Relaxed crystal structures

MgSiO3 (C2221), relaxed in r2SCAN:
{"group": "C222_1", "cell": {"a": 5.072, "b": 11.336, "c": 4.502}, "sites": [["Mg", "4b", 0, 0.7465, 0.25], ["Si", "4b", 0, 0.082, 0.25], ["O", "4a", 0.1491, 0, 0], ["O", "8c", 0.2011, 0.1659, 0.4321]]}

MgSiO3 (P-1), relaxed in r2SCAN:
{"group": "P-1", "cell": {"a": 7.353, "b": 6.941, "c": 7.381, "alpha": 62.18, "beta": 99.38, "gamma": 103.99}, "sites": [["Mg", "2i", 0.2212, 0.5604, 0.7424], ["Mg", "2i", 0.1962, 0.0802, 0.747], ["Mg", "1f", 0.5, 0, 0.5], ["Mg", "1h", 0.5, 0.5, 0.5], ["Si", "2i", 0.1592, 0.2533, 0.2723], ["Si", "2i", 0.1715, 0.8169, 0.2536], ["Si", "2i", 0.4034, 0.7086, 0.0285], ["O", "2i", 0.4263, 0.337, 0.7994], ["O", "2i", 0.4351, 0.8107, 0.7906], ["O", "2i", 0.3042, 0.2284, 0.4697], ["O", "2i", 0.313, 0.7132, 0.4499], ["O", "2i", 0.0556, 0.7736, 0.6944], ["O", "2i", 0.0436, 0.3022, 0.7367], ["O", "2i", 0.2477, 0.4781, 0.0709], ["O", "2i", 0.2732, 0.8648, 0.0463], ["O", "2i", 0.158, 0.0645, 0.2029]]}

CaMgSi2O6 (P-1), relaxed in r2SCAN:
{"group": "P-1", "cell": {"a": 7.566, "b": 7.045, "c": 7.644, "alpha": 63.65, "beta": 100.29, "gamma": 103.47}, "sites": [["Mg", "2i", 0.2159, 0.5565, 0.747], ["Ca", "2i", 0.1944, 0.0637, 0.7551], ["Ca", "1f", 0.5, 0, 0.5], ["Mg", "1h", 0.5, 0.5, 0.5], ["Si", "2i", 0.1687, 0.258, 0.2698], ["Si", "2i", 0.1731, 0.7983, 0.2703], ["Si", "2i", 0.3961, 0.6889, 0.0443], ["O", "2i", 0.4305, 0.353, 0.7969], ["O", "2i", 0.4113, 0.8028, 0.8124], ["O", "2i", 0.3124, 0.2518, 0.4557], ["O", "2i", 0.3021, 0.6888, 0.4663], ["O", "2i", 0.0378, 0.7529, 0.7035], ["O", "2i", 0.0349, 0.3079, 0.7455], ["O", "2i", 0.2507, 0.4623, 0.0716], ["O", "2i", 0.2775, 0.8363, 0.0821], ["O", "2i", 0.1698, 0.0435, 0.2371]]}

CaMgSi2O6 (P-1), relaxed in r2SCAN:
{"group": "P-1", "cell": {"a": 7.66, "b": 7.149, "c": 7.762, "alpha": 61.17, "beta": 100.64, "gamma": 102.74}, "sites": [["Ca", "2i", 0.2038, 0.5236, 0.7606], ["Mg", "2i", 0.203, 0.0443, 0.7452], ["Ca", "1f", 0.5, 0, 0.5], ["Mg", "1h", 0.5, 0.5, 0.5], ["Si", "2i", 0.1756, 0.2543, 0.287], ["Si", "2i", 0.1819, 0.8406, 0.2568], ["Si", "2i", 0.3817, 0.7101, 0.0447], ["O", "2i", 0.4456, 0.337, 0.7986], ["O", "2i", 0.3938, 0.8223, 0.8111], ["O", "2i", 0.3034, 0.2449, 0.481], ["O", "2i", 0.3024, 0.6908, 0.4492], ["O", "2i", 0.0357, 0.7922, 0.7018], ["O", "2i", 0.0319, 0.225, 0.7482], ["O", "2i", 0.2386, 0.483, 0.0929], ["O", "2i", 0.2577, 0.8666, 0.0583], ["O", "2i", 0.2384, 0.0802, 0.2417]]}

CaMgSi2O6 (P1), relaxed in r2SCAN:
{"group": "P1", "cell": {"a": 7.586, "b": 7.14, "c": 6.807, "alpha": 90.8, "beta": 94.27, "gamma": 103.71}, "sites": [["Mg", "1a", 0.5, 0.25, 0.49], ["Mg", "1a", 0.7801, 0.0806, 0.2503], ["Mg", "1a", 0.2056, 0.4281, 0.7361], ["Ca", "1a", 0.8058, 0.5786, 0.2522], ["Ca", "1a", 0.4999, 0.7534, 0.5157], ["Ca", "1a", 0.1904, 0.941, 0.7687], ["Si", "1a", 0.1788, 0.3619, 0.246], ["Si", "1a", 0.1661, 0.9544, 0.2715], ["Si", "1a", 0.3873, 0.7133, 0.0458], ["Si", "1a", 0.8235, 0.6031, 0.7289], ["Si", "1a", 0.8244, 0.0619, 0.73], ["Si", "1a", 0.5995, 0.274, 0.9572], ["O", "1a", 0.5675, 0.7811, 0.1921], ["O", "1a", 0.3982, 0.7281, 0.8128], ["O", "1a", 0.3028, 0.4279, 0.4528], ["O", "1a", 0.306, 0.9706, 0.4643], ["O", "1a", 0.9679, 0.3493, 0.2603], ["O", "1a", 0.9531, 0.8919, 0.3044], ["O", "1a", 0.2753, 0.4884, 0.0642], ["O", "1a", 0.2242, 0.8205, 0.1005], ["O", "1a", 0.2013, 0.1561, 0.1616], ["O", "1a", 0.431, 0.2377, 0.7932], ["O", "1a", 0.5859, 0.2635, 0.1923], ["O", "1a", 0.6802, 0.5206, 0.5432], ["O", "1a", 0.6941, 0.0767, 0.534], ["O", "1a", 0.0297, 0.6004, 0.7078], ["O", "1a", 0.0315, 0.1751, 0.7304], ["O", "1a", 0.7359, 0.4908, 0.9228], ["O", "1a", 0.7283, 0.1179, 0.9255], ["O", "1a", 0.8226, 0.8326, 0.7625]]}

CaMgSi2O6 (P1), relaxed in r2SCAN:
{"group": "P1", "cell": {"a": 7.659, "b": 7.118, "c": 7.717, "alpha": 62.63, "beta": 100.73, "gamma": 102.92}, "sites": [["Ca", "1a", 0.5, 0, 0.5], ["Mg", "1a", 0.4996, 0.504, 0.4936], ["Mg", "1a", 0.2043, 0.5622, 0.7251], ["Mg", "1a", 0.2322, 0.109, 0.7548], ["Ca", "1a", 0.7944, 0.4639, 0.2379], ["Ca", "1a", 0.7961, 0.9403, 0.2463], ["Si", "1a", 0.1781, 0.2544, 0.2864], ["Si", "1a", 0.1903, 0.8324, 0.2483], ["Si", "1a", 0.3839, 0.6989, 0.0341], ["Si", "1a", 0.8259, 0.7408, 0.7166], ["Si", "1a", 0.832, 0.1872, 0.73], ["Si", "1a", 0.608, 0.302, 0.9473], ["O", "1a", 0.4313, 0.3396, 0.7927], ["O", "1a", 0.3969, 0.7889, 0.8039], ["O", "1a", 0.3105, 0.2448, 0.4805], ["O", "1a", 0.3013, 0.6862, 0.4482], ["O", "1a", 0.027, 0.7452, 0.69], ["O", "1a", 0.0449, 0.2776, 0.7418], ["O", "1a", 0.2384, 0.4751, 0.0909], ["O", "1a", 0.2777, 0.8743, 0.0472], ["O", "1a", 0.2264, 0.0673, 0.2455], ["O", "1a", 0.5558, 0.6609, 0.1946], ["O", "1a", 0.5922, 0.1855, 0.1784], ["O", "1a", 0.6781, 0.7476, 0.5347], ["O", "1a", 0.6999, 0.3139, 0.5413], ["O", "1a", 0.9702, 0.2173, 0.3083], ["O", "1a", 0.9814, 0.7511, 0.2259], ["O", "1a", 0.7438, 0.5305, 0.9096], ["O", "1a", 0.7359, 0.1606, 0.9167], ["O", "1a", 0.8063, 0.9442, 0.7525]]}

SrMgSi2O6 (P-1), relaxed in r2SCAN:
{"group": "P-1", "cell": {"a": 7.77, "b": 7.134, "c": 7.715, "alpha": 65, "beta": 100.61, "gamma": 103.47}, "sites": [["Mg", "2i", 0.2074, 0.5604, 0.7474], ["Sr", "2i", 0.1969, 0.0639, 0.7677], ["Sr", "1f", 0.5, 0, 0.5], ["Mg", "1h", 0.5, 0.5, 0.5], ["Si", "2i", 0.1714, 0.2546, 0.2712], ["Si", "2i", 0.1743, 0.788, 0.2782], ["Si", "2i", 0.391, 0.6714, 0.0544], ["O", "2i", 0.4366, 0.3672, 0.7932], ["O", "2i", 0.4016, 0.7844, 0.8264], ["O", "2i", 0.3131, 0.2614, 0.4515], ["O", "2i", 0.2934, 0.6775, 0.475], ["O", "2i", 0.0292, 0.7508, 0.7053], ["O", "2i", 0.0274, 0.314, 0.7506], ["O", "2i", 0.2476, 0.4506, 0.0755], ["O", "2i", 0.2839, 0.8191, 0.1012], ["O", "2i", 0.1759, 0.0336, 0.2481]]}
